Relaxed structures from a DFT study of randomly placed Al atoms on Ru sites in Ru2Al3 (I4/mmm); 6.0 per 100 lattice sites, or 15% of the Ru sites

They can include metastable forms, forms that only their symmetry keeps from distorting, and reference structures, such as a clean host or a free molecule. Many lattices were held, and may come from another functional. Learned potentials proposed many of the starting structures, and made any amorphous part.

A periodic cell (132 Al and 68 Ru atoms), relaxed in PBEsol with the lattice free:
200
Lattice="12.378 -6.1754 0.0051 -6.1852 -12.3429 0.0052 -0.0022 0.0072 -14.4203" pbc="T T T"
Al -0.068 -12.403 -14.39
Al 6.467 -12.376 -14.401
Al 9.279 -12.341 -14.405
Al -0.252 -9.303 -14.356
Al 3.22 -9.253 -14.375
Al 6.292 -9.122 -14.355
Al 2.993 -12.452 -14.332
Al 10.71 -7.706 -13.057
Al -1.583 -13.939 -12.979
Al 4.778 -13.881 -13.037
Ru 4.655 -10.883 -12.99
Ru 1.536 -10.725 -13.029
Al 1.552 -4.543 -13.012
Ru 4.675 -16.972 -12.911
Ru 1.479 -13.88 -12.877
Ru 7.719 -13.906 -12.861
Ru -1.565 -10.877 -12.88
Ru -4.627 -10.837 -12.922
Ru 7.735 -10.781 -12.89
Al 1.497 -7.773 -12.934
Ru -1.493 -7.691 -12.859
Ru 4.607 -7.717 -12.884
Ru 7.822 -7.676 -12.867
Ru 4.615 -4.566 -12.865
Ru 7.728 -4.601 -12.899
Ru -1.56 -4.517 -12.866
Ru 1.591 -1.627 -12.898
Al 3.101 -15.435 -11.665
Al -3.089 -9.28 -11.682
Al 6.263 -15.503 -11.583
Al -3.154 -12.352 -11.57
Al 0.048 -12.295 -11.581
Al 3.062 -12.317 -11.592
Al 6.243 -12.269 -11.557
Al 9.284 -12.324 -11.599
Al 3.172 -9.348 -11.595
Al 6.188 -9.253 -11.637
Al 6.17 -6.183 -11.624
Al 9.269 -6.068 -11.558
Al 6.209 -3.113 -11.563
Al 0.032 -0.032 -11.626
Al -0.077 -9.354 -11.542
Al 9.221 -9.27 -11.534
Al 3.155 -6.157 -11.517
Al -0.065 -6.085 -11.533
Al 3.107 -3.067 -11.482
Al -0.053 -2.998 -11.533
Al 1.53 -13.871 -10.055
Al 7.729 -13.888 -10.061
Al -1.528 -7.697 -10.068
Al 4.722 -16.963 -10.038
Al 4.662 -13.912 -9.988
Al -1.561 -10.88 -10.021
Al -4.646 -10.835 -9.999
Al 7.735 -10.772 -9.957
Al 1.545 -7.752 -9.96
Al 4.656 -7.759 -9.981
Al 7.738 -7.691 -9.993
Al 7.673 -4.655 -10.04
Al -1.593 -4.575 -9.976
Al 4.661 -4.604 -9.969
Al 1.543 -1.542 -9.952
Al -1.547 -13.891 -9.916
Al 1.578 -10.759 -9.934
Al 4.649 -10.794 -9.937
Al 10.802 -7.665 -9.902
Al 1.526 -4.615 -9.912
Ru -3.088 -6.235 -8.763
Ru -0.035 -6.153 -8.764
Ru 0.069 -15.425 -8.719
Ru 6.247 -15.432 -8.722
Ru 0.001 -12.358 -8.74
Ru 3.088 -12.403 -8.729
Ru 6.205 -12.364 -8.746
Ru -6.178 -12.325 -8.704
Ru -3.098 -12.314 -8.707
Ru -0.073 -9.273 -8.733
Ru 9.263 -9.229 -8.699
Ru 3.081 -6.171 -8.744
Ru 6.196 -6.163 -8.735
Ru 9.301 -6.033 -8.742
Ru -0.021 -3.064 -8.705
Ru 3.085 -3.092 -8.699
Al -3.062 -9.253 -8.556
Ru 3.095 -9.26 -8.583
Ru 6.195 -9.252 -8.578
Al 3.038 -15.477 -8.537
Al 1.44 -10.921 -7.255
Al 4.662 -10.946 -7.275
Al 7.843 -10.917 -7.263
Al 1.417 -7.574 -7.27
Al 7.859 -7.559 -7.274
Al 4.651 -7.543 -7.295
Al -1.547 -13.901 -7.194
Al 1.455 -13.803 -7.155
Al 4.744 -13.816 -7.173
Al 7.657 -13.786 -7.155
Al -1.458 -10.919 -7.155
Al 10.838 -7.698 -7.18
Al -1.461 -7.601 -7.176
Al -1.556 -4.615 -7.208
Al 1.523 -4.633 -7.196
Al 4.64 -4.638 -7.201
Al 1.527 -1.543 -7.181
Al 4.764 -17.054 -7.141
Al -4.714 -10.913 -7.135
Al 7.605 -4.724 -7.129
Al 2.983 -9.211 -5.95
Al 6.347 -9.207 -5.869
Ru 3.103 -15.423 -5.838
Ru -3.072 -9.263 -5.846
Ru 6.21 -15.426 -5.706
Ru -3.091 -12.363 -5.685
Ru 3.105 -12.301 -5.689
Ru 9.283 -12.341 -5.695
Ru 0.071 -9.258 -5.689
Ru 9.176 -9.237 -5.692
Ru 3.095 -6.25 -5.673
Ru -0.016 -6.139 -5.669
Ru 9.294 -6.138 -5.693
Ru -0.022 -3.086 -5.682
Ru 3.074 -3.124 -5.711
Ru 6.197 -3.093 -5.696
Ru 0.006 -12.361 -5.633
Ru 6.195 -12.273 -5.638
Ru 6.173 -6.26 -5.648
Ru 0 -0.025 -5.63
Al -1.598 -13.954 -4.467
Al 4.644 -13.919 -4.491
Al -1.575 -7.723 -4.473
Al 4.65 -16.932 -4.408
Al 1.593 -13.925 -4.426
Al 7.792 -13.938 -4.441
Al -4.613 -10.791 -4.401
Al -1.575 -10.795 -4.443
Al 1.537 -10.829 -4.431
Al 4.632 -10.729 -4.442
Al 4.615 -7.767 -4.356
Al 10.799 -7.727 -4.434
Al 1.495 -7.649 -4.396
Al -1.614 -4.559 -4.44
Al 1.546 -4.636 -4.439
Al 4.657 -4.621 -4.44
Al 7.753 -4.607 -4.4
Al 1.55 -1.577 -4.396
Al 7.797 -10.839 -4.339
Al 7.83 -7.606 -4.343
Al -0.105 -12.473 -2.897
Al 3.158 -12.399 -2.871
Al 6.258 -12.442 -2.892
Al -0.072 -9.221 -2.905
Al -0.129 -6.067 -2.884
Al 3.163 -6.122 -2.855
Al -0.002 -15.401 -2.825
Al 6.191 -15.41 -2.815
Al -3.077 -12.385 -2.828
Al -3.048 -9.258 -2.78
Al 6.225 -9.186 -2.758
Al 9.276 -9.21 -2.775
Al -3.075 -6.195 -2.799
Al 6.176 -6.173 -2.824
Al 12.365 -6.192 -2.816
Al 9.343 -6.123 -2.785
Al -0.019 -3.083 -2.795
Al 3.068 -3.128 -2.8
Al 3.138 -15.385 -2.746
Al 3.101 -9.306 -2.72
Ru -4.595 -10.803 -1.588
Ru -1.464 -10.827 -1.555
Ru 7.668 -10.801 -1.569
Ru 7.726 -4.601 -1.581
Ru 4.667 -16.937 -1.505
Ru 7.764 -13.904 -1.529
Ru 1.555 -13.798 -1.53
Ru -1.499 -7.715 -1.512
Ru 4.618 -7.738 -1.505
Ru 7.746 -7.676 -1.519
Ru -1.595 -4.593 -1.517
Ru 4.657 -4.617 -1.535
Ru 1.549 -1.579 -1.519
Ru -1.545 -13.9 -1.439
Ru 4.678 -13.793 -1.399
Al 1.424 -10.872 -1.391
Ru 10.808 -7.684 -1.392
Al 1.477 -7.565 -1.413
Ru 1.532 -4.782 -1.406
Al 4.804 -10.918 -1.318
Al 6.329 -15.533 -0.067
Al -6.085 -12.282 -0.065
Al -3.16 -12.28 -0.067
Al 9.165 -9.352 -0.051
Al 9.178 -6.04 -0.061
Al 6.261 -3.171 -0.058
Al -0.019 -3.063 -0.095
Al 3.104 -3.107 -0.119
Al 3.018 -15.478 -0.039
Al -3.096 -9.267 -0.01
Al -0.265 -6.066 0.003
Al 3.33 -6.108 -0.01
Al 6.213 -6.147 0

A periodic cell (132 Al and 68 Ru atoms), relaxed in PBEsol with the lattice free:
200
Lattice="-12.4072 -0.0059 -0.0119 0.0138 -0.0072 14.3743 0.0073 15.4416 -0.0077" pbc="T T T"
Al -12.165 3.105 0.014
Al -9.283 3.095 0.018
Al -9.293 6.185 0.015
Al -9.302 9.272 0.002
Al 0.005 9.275 0.003
Al -0.074 12.285 0.046
Al -9.211 0.107 0.065
Al -6.356 3.23 0.09
Al -3.184 3.201 0.084
Al -9.202 12.201 0.073
Al -6.313 12.244 0.06
Al -2.965 12.228 0.072
Al -12.369 15.374 0.084
Al -6.38 15.368 0.085
Al -3.023 15.396 0.127
Ru -4.655 1.537 1.377
Ru -1.543 1.606 1.434
Al -1.448 4.673 1.424
Al -4.657 7.734 1.362
Ru -10.825 13.86 1.391
Ru -4.653 13.863 1.38
Ru -10.844 1.524 1.5
Ru -4.672 4.679 1.544
Ru -10.847 7.725 1.497
Ru -7.696 7.73 1.537
Ru -1.57 7.651 1.534
Ru -4.629 10.731 1.505
Ru -10.857 10.779 1.498
Ru -1.533 10.772 1.544
Ru -7.763 13.846 1.523
Ru -1.54 13.884 1.51
Ru -7.742 1.56 1.553
Ru -10.887 4.655 1.557
Ru -7.782 4.657 1.572
Ru -7.743 10.761 1.56
Al -6.176 15.409 2.748
Al -3.117 0.004 2.785
Al -12.365 3.018 2.8
Al -9.327 3.082 2.813
Al -6.166 3.068 2.803
Al -3.142 3.064 2.792
Al -9.301 6.226 2.763
Al -6.235 6.173 2.837
Al -9.314 9.248 2.758
Al -0.005 9.245 2.782
Al -6.184 9.3 2.832
Al -3.054 9.264 2.833
Al -12.379 12.346 2.769
Al -9.33 12.312 2.796
Al -6.164 12.325 2.787
Al -3.111 12.34 2.784
Al -12.392 15.425 2.771
Al -9.299 15.404 2.782
Al -12.346 6.243 2.854
Al -3.115 6.175 2.866
Al -7.738 13.845 4.332
Al -1.548 13.895 4.335
Al -10.845 1.506 4.38
Al -7.739 1.519 4.359
Al -4.669 1.519 4.415
Al -1.548 1.571 4.402
Al -10.891 4.604 4.358
Al -7.733 4.577 4.351
Al -4.652 4.631 4.389
Al -1.542 4.583 4.446
Al -1.552 7.716 4.394
Al -10.862 7.79 4.383
Al -7.701 7.812 4.352
Al -10.872 10.77 4.367
Al -7.768 10.792 4.384
Al -4.619 10.796 4.387
Al -1.518 10.809 4.367
Al -10.842 13.869 4.373
Al -4.655 13.89 4.383
Al -4.657 7.719 4.466
Ru -9.33 3.098 5.626
Ru -12.385 6.166 5.627
Ru -9.33 12.295 5.623
Ru -6.177 12.338 5.63
Ru -3.075 12.344 5.615
Ru -0.01 12.367 5.619
Ru -12.39 15.421 5.612
Ru -9.273 15.389 5.611
Ru -3.1 15.432 5.624
Ru -6.196 3.083 5.674
Ru -6.277 6.183 5.734
Ru -3.109 6.171 5.672
Ru -6.18 9.277 5.675
Ru -3.07 9.27 5.652
Ru -0.001 9.256 5.678
Ru -6.222 15.398 5.726
Ru -12.39 3.075 5.779
Ru -3.099 3.08 5.773
Al -9.209 6.259 5.775
Ru -9.317 9.225 5.775
Al -10.737 1.392 7.089
Al -1.536 1.391 7.078
Al -4.713 1.471 7.08
Al -7.829 1.617 7.09
Al -10.809 4.679 7.129
Al -4.676 4.682 7.082
Al -1.543 4.767 7.114
Al -10.995 10.911 7.094
Al -7.632 10.862 7.128
Al -7.882 13.714 7.052
Al -4.533 13.808 7.094
Al -10.856 13.876 7.124
Al -1.537 13.882 7.133
Al -7.763 4.445 7.171
Al -11.05 7.692 7.167
Al -1.548 7.733 7.188
Al -4.53 7.801 7.156
Al -7.639 7.905 7.167
Al -4.611 10.82 7.167
Al -1.545 10.821 7.16
Al -6.365 15.269 8.427
Al -12.261 3.044 8.522
Al -3.212 3.057 8.531
Al -9.436 9.338 8.541
Ru -9.248 6.218 8.594
Al -6.246 6.227 8.583
Ru -12.372 0.044 8.673
Ru -3.09 0.07 8.679
Ru -9.37 3.068 8.685
Ru -6.133 3.136 8.744
Ru -3.099 6.129 8.715
Ru 0.012 6.119 8.712
Ru -6.125 9.228 8.721
Ru -12.346 9.256 8.711
Ru -3.061 9.27 8.695
Ru -9.302 12.224 8.673
Ru -6.192 12.414 8.686
Ru -3.076 12.367 8.695
Ru -0.008 12.388 8.673
Ru -9.183 15.419 8.66
Al -4.8 1.389 9.914
Al -1.513 1.559 9.943
Al -1.503 10.788 9.946
Al -10.801 13.872 9.854
Al -4.607 13.911 9.892
Al -1.555 13.951 9.938
Al -10.767 1.425 10.009
Al -7.735 1.592 9.958
Al -7.842 4.63 9.976
Al -1.538 4.608 9.994
Al -10.749 4.729 10.004
Al -10.871 7.666 10.006
Al -4.564 7.745 10
Al -1.537 7.717 9.992
Al -7.791 7.82 10.02
Al -7.67 10.756 9.952
Al -4.622 10.827 9.961
Al -10.97 10.884 10.022
Al -7.849 13.773 9.983
Al -4.662 4.71 10.065
Al -9.196 0.026 11.545
Al -3.146 0.098 11.517
Al -6.266 3.19 11.488
Al -9.261 12.219 11.504
Al -6.228 12.335 11.525
Al -3.002 12.292 11.481
Al -12.324 15.334 11.507
Al -12.306 3.128 11.594
Al -9.316 3.06 11.593
Al -3.056 3.07 11.606
Al -9.256 6.232 11.632
Al -3.075 6.172 11.626
Al -0.007 6.158 11.608
Al -12.385 9.248 11.58
Al -9.326 9.288 11.642
Al -6.129 9.262 11.592
Al -3.081 9.286 11.603
Al -0.049 12.433 11.567
Al -6.245 15.312 11.584
Al -6.202 6.219 11.659
Ru -10.858 1.466 12.817
Ru -7.645 1.538 12.843
Ru -7.77 4.624 12.848
Ru -7.733 10.807 12.831
Ru -1.509 10.839 12.835
Ru -10.866 10.891 12.83
Ru -7.826 13.854 12.834
Ru -1.661 14 12.808
Ru -10.818 4.644 12.856
Ru -4.649 4.564 12.851
Ru -10.834 7.731 12.851
Ru -7.73 7.748 12.881
Ru -1.535 7.711 12.873
Ru -4.622 10.922 12.851
Al -1.418 1.538 13.045
Ru -1.511 4.543 12.961
Ru -4.63 7.738 12.984
Al -10.69 13.834 13.003
Al -4.551 13.755 13.029
Al -4.822 1.615 13.05
Al -3.067 6.148 14.315
Al -12.293 6.263 14.328
Al -2.966 9.338 14.331
Al -6.273 9.353 14.331
Al -6.295 6.095 14.355

A periodic cell (132 Al and 68 Ru atoms), relaxed in PBEsol with the lattice free:
200
Lattice="12.411 -6.1645 -0.0056 -6.2178 -12.3534 -0.0078 -0.0009 -3.097 -14.3711" pbc="T T T"
Al 3.11 -18.544 -14.355
Al 9.308 -12.334 -14.371
Al -0.014 -9.267 -14.373
Al 3.085 -9.269 -14.351
Al 6.209 -9.259 -14.356
Al 9.323 -9.263 -14.359
Al -0.012 -6.193 -14.359
Al -0.009 -3.114 -14.363
Al 6.141 -18.589 -14.326
Al 0.076 -15.576 -14.304
Al 3.12 -15.635 -14.306
Al -3.345 -15.493 -14.343
Al 6.223 -15.46 -14.283
Al -0.052 -12.181 -14.274
Al 6.324 -12.228 -14.317
Al 3.095 -12.145 -14.257
Al -3.03 -9.163 -14.307
Al -3.141 -12.336 -14.248
Al -1.636 -17.096 -12.966
Ru -1.541 -13.959 -12.953
Ru 1.544 -13.91 -13.008
Ru 4.616 -13.88 -13
Ru 4.663 -20.072 -12.873
Ru 7.746 -16.966 -12.9
Ru -4.66 -13.911 -12.856
Ru 7.737 -13.886 -12.867
Ru 10.861 -10.812 -12.874
Ru 1.525 -7.729 -12.866
Ru 7.776 -7.717 -12.854
Ru 4.655 -7.635 -12.854
Ru 1.562 -17.013 -12.819
Ru 4.666 -16.988 -12.845
Ru -1.582 -10.792 -12.841
Ru 1.522 -10.794 -12.822
Ru 4.648 -10.775 -12.832
Ru 7.772 -10.772 -12.833
Ru -1.561 -7.704 -12.844
Ru 1.582 -4.67 -12.825
Al 3.127 -18.558 -11.577
Al 6.209 -18.523 -11.575
Al 0.04 -15.456 -11.615
Al -3.129 -15.425 -11.561
Al 3.102 -15.42 -11.631
Al 6.159 -15.39 -11.619
Al -3.102 -12.371 -11.608
Al -0.02 -12.379 -11.582
Al 3.075 -12.374 -11.575
Al 6.188 -12.353 -11.641
Al 9.305 -12.342 -11.59
Al -3.111 -9.254 -11.579
Al -0.024 -9.231 -11.626
Al 3.075 -9.216 -11.593
Al 6.197 -9.237 -11.596
Al 9.368 -9.232 -11.609
Al -0.013 -6.183 -11.572
Al -0.018 -3.139 -11.611
Al 3.025 -6.262 -11.504
Al 6.264 -6.221 -11.514
Al -4.73 -13.982 -10.066
Al 4.581 -10.756 -10.076
Al 7.836 -10.704 -10.091
Al 1.577 -16.979 -9.97
Al 4.641 -16.972 -9.977
Al 7.696 -16.907 -10.038
Al -1.492 -13.983 -10.032
Al 1.539 -13.929 -9.952
Al 4.638 -13.92 -9.974
Al 7.759 -13.914 -10.036
Al 1.499 -10.78 -10.016
Al 10.867 -10.805 -9.998
Al -1.526 -10.746 -10.037
Al 1.483 -7.759 -9.961
Al 7.778 -7.754 -9.979
Al -1.558 -7.71 -9.981
Al 4.657 -7.742 -9.991
Al 10.894 -7.731 -9.988
Al 1.554 -4.649 -9.999
Al 4.674 -4.618 -9.94
Ru 3.1 -12.353 -8.773
Ru 9.246 -12.299 -8.756
Ru 3.102 -6.193 -8.759
Ru 6.27 -18.546 -8.739
Ru -3.099 -15.408 -8.735
Al -3.154 -12.418 -8.717
Ru -0.074 -12.352 -8.741
Ru 6.187 -9.353 -8.735
Ru -3.123 -9.279 -8.718
Ru 3.074 -9.269 -8.712
Ru 9.334 -9.244 -8.708
Ru -0.008 -6.18 -8.699
Ru 6.203 -6.196 -8.721
Ru 0.03 -3.129 -8.717
Ru 3.111 -18.565 -8.624
Ru 0 -15.437 -8.573
Ru 6.196 -15.406 -8.599
Al 6.286 -12.203 -8.641
Ru -0.031 -9.262 -8.577
Ru 3.101 -15.443 -8.504
Al 1.486 -17.119 -7.312
Al 4.744 -17.11 -7.32
Al 1.497 -13.709 -7.289
Al 4.61 -13.728 -7.288
Al 1.606 -10.882 -7.27
Al 7.63 -7.808 -7.266
Al 11.007 -7.832 -7.259
Al -1.662 -7.606 -7.271
Al 1.66 -7.615 -7.263
Al -4.719 -14.009 -7.17
Al -1.597 -13.9 -7.222
Al 7.919 -13.857 -7.24
Al -4.632 -10.841 -7.231
Al -1.59 -10.819 -7.242
Al 4.537 -10.717 -7.195
Al 7.889 -10.67 -7.161
Al 4.639 -7.727 -7.21
Al 4.523 -4.752 -7.244
Al 1.555 -4.653 -7.198
Al -1.539 -4.631 -7.204
Al 0.022 -9.143 -5.877
Al -0.079 -15.549 -5.792
Al 6.23 -15.414 -5.838
Al 3.082 -15.348 -5.783
Ru -3.114 -12.364 -5.787
Ru 6.215 -12.351 -5.819
Al 9.351 -6.336 -5.806
Ru 6.174 -18.485 -5.678
Ru -0.041 -12.375 -5.689
Ru 3.075 -12.43 -5.663
Ru 9.304 -12.297 -5.705
Ru -3.131 -9.274 -5.676
Ru 6.199 -9.239 -5.702
Ru 9.325 -9.124 -5.658
Ru -0.016 -6.272 -5.669
Ru 3.096 -6.2 -5.677
Ru 6.232 -6.082 -5.654
Ru 0.019 -3.128 -5.672
Ru 3.159 -3.107 -5.67
Ru 3.019 -9.274 -5.646
Al 7.787 -13.805 -4.452
Al -1.585 -10.834 -4.477
Al 4.669 -10.807 -4.511
Al -4.665 -13.936 -4.42
Al -1.626 -13.869 -4.397
Al -4.616 -10.868 -4.385
Al 1.512 -10.835 -4.437
Al 7.758 -10.76 -4.431
Al -1.639 -7.67 -4.372
Al 4.666 -7.708 -4.419
Al 7.682 -7.733 -4.35
Al 1.552 -4.674 -4.388
Al -1.537 -4.616 -4.411
Al 1.57 -17.034 -4.282
Al 4.652 -17.02 -4.322
Al 1.447 -13.845 -4.301
Al 4.749 -13.806 -4.344
Al 10.985 -7.782 -4.318
Al 1.57 -7.667 -4.335
Al 4.565 -4.709 -4.318
Al -3.133 -9.259 -2.887
Al 3.122 -9.236 -2.889
Al 6.233 -18.525 -2.781
Al 6.226 -15.421 -2.766
Al -3.175 -12.423 -2.784
Al -0.092 -12.337 -2.804
Al 3.137 -12.348 -2.838
Al 6.239 -12.315 -2.817
Al 9.326 -12.24 -2.812
Al -0.095 -9.254 -2.782
Al 6.231 -9.244 -2.827
Al 9.309 -9.242 -2.788
Al -0.036 -6.201 -2.775
Al 6.18 -6.172 -2.757
Al 0.032 -3.145 -2.766
Al 3.102 -3.102 -2.769
Al -0.071 -15.427 -2.702
Al 3.111 -15.411 -2.72
Al 3.102 -6.214 -2.73
Al 9.341 -6.203 -2.702
Ru 4.68 -13.849 -1.552
Ru 4.673 -16.96 -1.54
Ru 1.527 -13.831 -1.548
Ru -4.609 -10.77 -1.547
Ru 7.71 -10.816 -1.523
Ru 1.531 -7.817 -1.531
Ru 4.657 -7.794 -1.515
Ru -1.647 -7.749 -1.525
Ru 7.753 -7.703 -1.529
Ru 10.886 -7.719 -1.532
Ru 1.536 -4.685 -1.523
Ru -1.56 -4.631 -1.506
Ru 4.645 -4.642 -1.492
Ru 7.778 -4.619 -1.539
Ru 1.55 -1.574 -1.507
Al 7.813 -13.853 -1.362
Ru -1.586 -13.837 -1.398
Al 1.565 -10.752 -1.363
Al -1.674 -10.842 -1.301
Al 4.701 -10.742 -1.329
Al 2.975 -3.196 -0.04
Al 6.32 -3.161 -0.006
